Relaxed structures: amorphous Sn65In22Al13 oxide

A learned potential made each cell by melting and quenching, and DFT then relaxed it at 0 K.

A cell of the glass, with its volume free (Al4In8O64Sn23), relaxed in r2SCAN+rVV10:
99
Lattice="10.8045 0 0 0 10.8045 0 0 0 10.8045" pbc="T T T"
O 3.366 8.369 0.044
O 4.66 3.509 0.145
O 2.955 5.546 0.079
Al 2.182 7.06 0.329
O 9.145 9.279 0.307
O 6.159 0.495 0.523
Sn 10.137 0.276 0.61
O 8.225 4.52 0.598
O 10.777 5.991 0.587
O 5.543 6.06 0.608
In 4.752 9.69 0.818
O 10.63 2.181 0.994
O 8.011 7.143 1.497
Sn 3.565 4.369 1.701
O 1.552 4.258 1.939
O 1.853 7.101 2.03
O 0.801 10.697 2.015
Al 6.845 0.994 2.118
O 6.774 2.699 2.094
O 8.464 0.22 2.178
Al 0.56 5.709 2.35
Sn 6.183 6.836 2.293
O 6.152 8.911 2.276
In 8.575 8.936 2.417
In 1.37 2.058 2.483
O 3.442 2.5 2.478
Sn 8.051 4.039 2.597
O 3.54 9.483 2.638
Sn 1.573 8.988 2.731
O 9.817 4.835 2.932
O 10.509 8.117 2.869
O 4.393 5.606 3.006
O 5.577 0.603 3.331
O 6.94 5.423 3.482
O 0.218 2.691 4.05
Sn 5.108 9.522 3.96
O 8.38 7.696 4.098
O 0.801 5.687 4.18
In 4.173 2 4.421
O 5.646 7.522 4.355
O 2.356 0.824 4.453
O 8.494 3.177 4.474
Al 10.147 4.215 4.672
O 1.426 8.7 4.662
Sn 10.35 7.374 4.822
O 5.622 3.512 4.877
Sn 5.393 5.502 4.922
O 6.646 9.847 5.295
O 2.77 3.348 5.435
O 0.124 0.211 5.64
Sn 1.152 2.086 5.704
Sn 7.089 2.383 5.682
O 9.401 5.652 5.684
O 3.991 9.706 5.653
Sn 7.373 8.02 5.765
Sn 2.008 5.181 5.888
O 3.803 5.991 5.936
Sn 2.02 10.095 5.915
O 5.404 1.301 6.135
O 0.932 6.897 6.249
O 9.399 8.633 6.196
O 0.343 3.883 6.278
O 6.855 6.14 6.387
O 8.115 1.029 6.865
Sn 5.41 10.256 7.044
O 2.242 0.944 7.118
Sn 9.693 10.498 7.094
O 7.69 3.589 7.155
Sn 8.516 5.398 7.519
O 6.453 8.558 7.492
O 1.278 9.226 7.676
O 10.392 1.482 8.007
O 2.077 5.576 8.041
Sn 0.805 7.212 8.125
O 4.034 9.116 8.272
Sn 8.55 2.298 8.54
O 8.832 9.55 8.546
O 9.771 6.709 8.552
O 6.109 0.353 8.713
O 3.694 2.554 8.657
In 1.535 1.688 8.939
O 4.981 5.354 8.858
In 5.456 7.385 8.901
O 9.433 4.044 8.957
Sn 3.229 4.429 9.238
O 7.431 6.105 9.205
Sn 2.46 9.586 9.449
O 6.722 2.836 9.486
Sn 5.058 1.695 9.905
O 1.501 3.48 9.856
O 1.195 7.899 9.919
Sn 7.521 10.134 9.885
O 0.924 0.001 10.032
O 8.657 1.028 10.157
Sn 6.448 4.652 10.322
O 6.231 8.703 10.341
O 3.615 0.297 10.367
In 9.028 6.932 10.561
In 10.494 4.018 10.794

A cell of the glass, with its volume free (Al5In7O64Sn23), relaxed in r2SCAN+rVV10:
99
Lattice="10.6503 0 0 0 10.6503 0 0 0 10.6503" pbc="T T T"
O 8.75 9.094 0.147
O 4.647 5.399 0.264
O 6.183 7.893 0.322
O 0.311 5.56 0.353
Sn 10.46 10.084 0.436
O 3.987 9.3 0.544
Sn 6.625 2.111 0.551
O 1.6 0.535 0.698
O 2.705 6.983 0.697
In 0.677 2.422 1.005
Sn 9.064 5.187 0.975
O 6.857 0.096 1.24
O 9.564 1.213 1.224
O 4.637 1.622 1.25
O 2.36 3.353 1.623
Sn 3.112 5.245 1.606
Al 6.458 7.035 1.867
O 7.234 5.471 2.073
O 10.035 3.776 2.212
O 0.132 9.195 2.228
O 7.332 2.627 2.406
O 7.576 8.259 2.448
In 4.229 9.456 2.529
O 4.507 4.232 2.622
O 9.735 6.295 2.7
O 4.924 7.258 2.791
Al 7.253 9.96 2.751
Sn 3.694 2.369 2.927
Sn 9.181 2.009 3.1
O 2.996 0.464 3.263
O 0.519 1.445 3.311
O 2.083 5.619 3.36
Sn 9.297 8.082 3.46
In 6.316 4.175 3.645
Sn 0.229 5.009 3.735
Sn 1.258 10.057 3.69
O 5.794 10.126 3.659
O 2.807 8.629 3.802
O 8.753 10.115 3.76
O 5.178 2.428 4.294
O 2.557 3.018 4.595
Sn 3.89 7.121 4.554
O 0.284 8.356 4.565
O 10.142 3.374 4.733
O 8.138 1.642 4.824
O 4.818 5.374 5.046
O 7.992 7.454 5.016
In 5.831 0.767 5.286
O 7.699 4.386 5.259
O 0.405 0.219 5.424
O 10.208 5.948 5.447
Sn 0.919 2.209 5.498
Al 8.439 5.914 5.774
Sn 3.251 4.459 5.875
O 2.497 6.398 5.877
Sn 9.046 10.519 5.857
O 4.895 8.191 5.979
O 7.16 9.972 6.098
Al 8.06 2.853 6.267
Sn 0.731 7.438 6.326
O 2.006 9.005 6.576
O 1.411 4.024 6.673
O 4.415 0.371 6.823
O 6.493 2.153 6.821
Sn 6.756 8.159 6.888
O 9.306 1.561 6.999
O 9.969 9.008 7.012
O 1.546 1.559 7.292
O 7.819 6.475 7.347
O 4.016 3.617 7.544
Sn 3.747 9.155 7.515
O 8.51 3.733 7.803
In 0.875 10.281 7.926
Sn 5.047 1.828 8.147
O 0.24 6.602 8.096
O 7.792 9.032 8.413
Sn 1.861 3.184 8.465
O 5.392 8.61 8.518
O 5.379 5.854 8.609
O 3.03 7.467 8.7
In 7.261 4.984 8.908
O 2.726 10.21 8.875
Sn 9.18 2.185 9.02
In 9.317 7.814 9.05
O 10.245 0.447 9.321
Al 4.393 4.533 9.303
O 3.327 2.181 9.443
O 2.574 4.835 9.388
O 5.321 0.412 9.595
O 7.6 1.166 9.649
O 0.259 3.05 9.65
O 5.732 3.259 9.558
Sn 1.438 6.671 9.773
O 0.54 8.571 9.841
Sn 4.523 7.334 10.031
O 8.344 6.284 10.121
Sn 6.951 9.763 10.081
Sn 3.45 0.447 10.521
O 8.223 3.567 10.554

A cell of the glass, with its volume free (Al4In8O64Sn23), relaxed in r2SCAN+rVV10:
99
Lattice="10.8214 0 0 0 10.8214 0 0 0 10.8214" pbc="T T T"
O 1.992 2.937 0.134
O 9.717 4.74 0.235
Al 8.126 3.885 0.331
O 3.022 0.555 0.394
Sn 5.526 5.591 0.354
O 5.547 1.71 0.546
O 5.818 9.785 0.532
In 3.823 9.5 1.047
Sn 1.289 1.258 1.057
O 2.566 7.458 1.127
O 8.154 2.323 1.339
O 6.728 4.325 1.394
O 8.582 10.2 1.455
O 10.546 2.385 1.631
O 0.98 4.823 1.593
O 5.779 7.087 1.722
O 8.717 6.93 1.755
Sn 7.174 8.632 1.773
O 4.244 4.916 1.905
O 0.426 10.522 1.938
Sn 6.335 2.462 2.275
Sn 2.51 5.826 2.257
Sn 9.302 0.955 2.539
O 1.886 2.185 2.928
O 2.847 9.621 2.946
Sn 0.405 3.621 3.196
O 5.666 9.469 3.159
O 5.004 1.357 3.309
O 7.551 1.188 3.529
In 5.671 5.672 3.478
O 0.428 7.645 3.61
Sn 9.353 6.913 3.659
O 7.96 8.396 3.659
Sn 0.838 9.601 3.718
O 9.838 4.967 3.763
O 3.394 6.765 3.753
O 6.347 3.682 3.928
O 1.871 4.802 4.076
O 9.909 10.61 4.127
O 9.832 2.447 4.209
In 3.207 1.375 4.255
Sn 4.099 8.679 4.25
Sn 6.244 0.133 4.536
O 7.527 5.951 4.468
In 8.233 3.923 4.814
O 5.331 7.291 4.993
O 1.643 0.165 5.073
O 4.346 10.485 5.22
Sn 2.155 6.314 5.403
O 2.383 8.358 5.4
Sn 7.167 7.657 5.616
In 10.552 1.05 5.714
O 9.13 7.377 5.808
O 7.139 9.619 5.814
O 3.691 2.097 6.154
O 0.091 9.507 6.344
O 6.363 1.07 6.432
O 0.845 2.8 6.449
O 0.519 6.204 6.503
O 8.835 4.191 6.751
O 3.312 5.926 6.923
Sn 1.986 9.623 6.963
Sn 4.606 0.509 7.226
Al 2.298 2.257 7.222
O 5.91 4.374 7.247
O 3.986 9.296 7.335
O 9.318 1.188 7.371
Sn 10.248 7.844 7.383
In 10.749 4.49 7.475
In 7.795 10.556 7.541
O 6.63 7.27 7.573
O 2.396 0.57 7.809
In 7.567 5.121 8.142
Sn 4.27 4.767 8.173
O 1.281 8.224 8.269
O 9.221 9.247 8.43
O 2.993 3.232 8.485
O 9.515 6.295 8.586
Sn 5.116 8.23 8.621
O 6.102 9.945 8.692
O 4.934 1.213 9.072
Sn 9.426 1.914 9.228
O 0.078 3.298 9.178
O 8.022 3.265 9.482
O 4.67 6.455 9.455
O 7.948 0.481 9.734
O 1.441 5.625 9.779
O 3.461 8.757 9.903
O 4.767 4.074 10.076
Sn 1.799 7.537 10.087
Al 6.157 0.333 10.204
O 7.356 5.635 10.21
O 10.608 0.6 10.278
Sn 3.822 2.317 10.324
Sn 9.361 9.769 10.415
Sn 9.149 6.66 10.637
O 7.919 8.318 10.603
Al 0.679 4.27 10.658
O 10.687 8.114 10.656

A cell of the glass, with its volume free (Al4In8O62Sn22), relaxed in r2SCAN+rVV10:
96
Lattice="10.647 0 0 0 10.647 0 0 0 10.647" pbc="T T T"
O 8.039 3.403 0.05
O 3.74 10.36 0.018
Sn 7.247 7.141 0.146
O 9.272 7.935 0.127
O 3.448 5.191 0.262
O 3.952 2.41 0.483
O 3.792 7.789 0.659
In 10.022 3.306 0.794
O 6.382 8.804 0.857
O 6.041 5.71 0.978
In 2.131 9.151 1.005
O 6.043 0.921 1.058
O 1.347 3.921 1.114
O 1.329 7.043 1.197
O 8.5 0.265 1.331
Al 4.293 0.751 1.377
O 0.15 9.726 1.693
O 2.19 0.967 1.776
Sn 4.27 6.241 1.839
Sn 10.113 6.817 1.846
O 8.147 6.716 1.932
Sn 2.78 2.909 2.079
Sn 6.886 10.161 2.406
O 9.752 4.845 2.555
O 4.798 9.988 2.581
O 10.467 2.223 2.651
O 4.028 4.41 2.746
Sn 7.203 5.258 2.83
O 7.101 3.372 2.889
O 4.206 1.697 3.039
Sn 0.681 0.417 3.103
O 2.204 9.376 3.213
O 5.67 6.525 3.416
O 3.043 6.658 3.545
O 10.454 7.636 3.605
O 7.72 8.741 3.583
O 7.11 0.815 3.948
Sn 0.065 3.769 3.947
O 2.033 3.256 3.959
In 5.745 2.512 4.141
Sn 3.742 10.333 4.267
O 9.786 0.201 4.432
Sn 3.078 4.922 4.54
In 1.688 7.817 4.591
O 1.955 0.757 4.703
O 7.741 5.734 4.805
Sn 6.517 7.689 4.818
O 0.964 5.313 4.963
In 9.462 8.849 4.988
Al 8.385 1.235 5.141
O 9.241 2.988 5.106
O 5.34 9.307 5.156
O 4.771 4.1 5.369
O 4.277 1.163 5.752
O 2.99 9.152 5.926
O 6.92 2.306 5.968
O 0.47 8.283 6.175
O 7.865 8.27 6.215
Sn 8.446 4.452 6.261
Sn 2.369 1.585 6.492
O 3.046 5.662 6.488
O 5.348 7.194 6.459
O 0.929 2.955 6.653
O 8.638 0.436 6.802
Al 4.543 8.83 6.768
Sn 5.005 5.328 6.992
O 9.783 5.72 7.116
In 1.146 5.049 7.164
Sn 5.643 1.549 7.305
O 6.864 4.698 7.356
O 1.209 0.445 7.622
O 5.753 10.203 7.662
Sn 7.715 9.447 7.824
In 10.126 1.67 7.926
In 1.51 8.966 7.873
O 3.815 2.269 7.956
O 8.9 3.367 8.001
O 3.686 8.594 8.35
O 9.481 8.624 8.329
O 1.106 6.74 8.706
O 5.004 4.838 8.881
Sn 9.685 6.73 8.91
O 6.471 2.371 8.983
Al 7.494 4.032 9.006
O 1.886 4.139 9
O 6.485 8.079 9.049
O 7.922 5.811 9.418
O 8.045 10.488 9.493
Sn 3.724 3.554 9.577
O 0.977 9.423 9.866
Sn 4.862 8.907 9.982
O 9.965 1.486 10.079
Sn 1.582 5.598 10.438
O 10.22 5.422 10.529
Sn 7.541 1.47 10.576
Sn 9.82 10.004 10.585

A cell of the glass, with its volume free (Al5In7O62Sn22), relaxed in r2SCAN+rVV10:
96
Lattice="10.6213 0 0 0 10.6213 0 0 0 10.6213" pbc="T T T"
O 7.443 0.285 0.165
O 5.91 4.072 0.297
Al 9.55 3.556 0.364
Sn 8.448 6.286 0.45
Sn 6.747 2.203 0.492
Sn 9.445 0.049 0.733
O 0.649 3.956 0.729
In 3.304 10.208 0.961
O 4.93 1.467 1.052
In 6.621 8.932 1.084
O 3.067 3.402 1.189
O 9.791 1.931 1.266
O 10.043 6.966 1.299
Sn 5.041 5.644 1.377
O 6.718 6.745 1.439
O 8.425 4.467 1.503
O 8.555 9.237 1.794
O 3.124 5.979 1.886
Sn 1.754 4.482 2.346
O 2.383 8.929 2.44
O 7.305 2.254 2.476
O 2.807 0.936 2.604
Sn 4.183 2.449 2.641
O 6.056 10.25 2.703
O 10.57 10.437 2.673
O 5.515 4.401 2.897
O 4.781 7.68 2.925
Al 10.229 6.864 2.976
In 10.051 1.791 3.437
Sn 7.46 4.279 3.362
O 1.123 6.127 3.384
Sn 2.876 7.242 3.521
Al 9.069 9.483 3.453
O 0.354 3.638 3.562
Al 6.76 0.976 3.657
O 3.008 3.666 3.773
O 9.001 5.76 3.756
Sn 1.889 10.302 3.875
O 10.046 8.189 4.097
O 7.586 8.444 4.112
O 8.503 0.454 4.184
O 5.367 1.992 4.178
Sn 5.623 8.986 4.181
O 8.647 3.202 4.58
O 0.76 0.944 4.968
O 1.973 8.561 4.996
O 3.877 10.109 4.953
O 3.318 6.107 5.101
Sn 10.093 4.509 5.193
O 6.93 5.601 5.221
Sn 8.386 7.109 5.335
O 6.402 10.547 5.311
Sn 3.014 4.267 5.725
O 5.23 7.852 5.748
O 10.212 6.394 5.977
In 4.806 1.269 6.094
Sn 8.113 0.341 6.342
O 3.031 2.323 6.261
O 1.086 4.179 6.376
In 0.545 8.324 6.491
O 9.253 9.203 6.476
O 6.837 2.007 6.63
Sn 3.743 8.833 6.681
Sn 5.841 6.205 6.917
In 0.997 1.723 6.994
O 9.399 1.638 7.133
O 9.211 4.387 7.124
O 4.371 4.776 7.164
O 7.583 7.262 7.192
O 2.294 7.714 7.425
O 1.318 10.297 7.589
O 4.364 10.485 7.628
Sn 7.938 3.044 7.959
O 4.729 7.54 8.144
O 7.45 10.091 8.078
O 6.664 4.705 8.228
Sn 0.058 5.254 8.263
O 10.333 7.369 8.363
Sn 8.691 8.535 8.428
O 0.541 2.986 8.765
O 3.428 2.805 8.993
In 5.761 0.022 9.137
O 6.048 2.124 9.122
Sn 4.955 3.992 9.091
O 1.825 5.477 9.103
Sn 3.022 7.065 9.21
Al 1.256 9.993 9.317
O 10.113 9.84 9.688
O 9.385 5.044 9.815
O 8.405 2.692 9.903
O 7.767 7.884 10.04
O 2.321 8.759 10.04
O 4.34 5.798 10.084
Sn 1.921 2.782 10.203
O 1.824 0.721 10.39
O 4.95 9.394 10.588
